Relaxed crystal structures

Zr3Fe8Al (R3m), relaxed in r2SCAN:
{"group": "R3m", "cell": {"a": 4.952, "c": 24.259}, "sites": [["Zr", "3a", 0, 0, 0], ["Zr", "3a", 0, 0, 0.1276], ["Zr", "3a", 0, 0, 0.5064], ["Fe", "3a", 0, 0, 0.3146], ["Fe", "3a", 0, 0, 0.8149], ["Fe", "9b", 0.1672, 0.8328, 0.3973], ["Fe", "9b", 0.1673, 0.8327, 0.8994], ["Al", "3a", 0, 0, 0.6291]]}

ErFe8Al4 (I4/mmm), relaxed in r2SCAN:
{"group": "I4/mmm", "cell": {"a": 8.533, "c": 4.962}, "sites": [["Er", "2a", 0, 0, 0], ["Fe", "8f", 0.25, 0.25, 0.25], ["Fe", "8j", 0.2788, 0.5, 0], ["Al", "8i", 0.3465, 0, 0]]}

Fe3Al (R-3m), relaxed in r2SCAN:
{"group": "R-3m", "cell": {"a": 4.083, "c": 20.123}, "sites": [["Fe", "6c", 0, 0, 0.0601], ["Fe", "6c", 0, 0, 0.1838], ["Fe", "6c", 0, 0, 0.3074], ["Al", "6c", 0, 0, 0.4332]]}
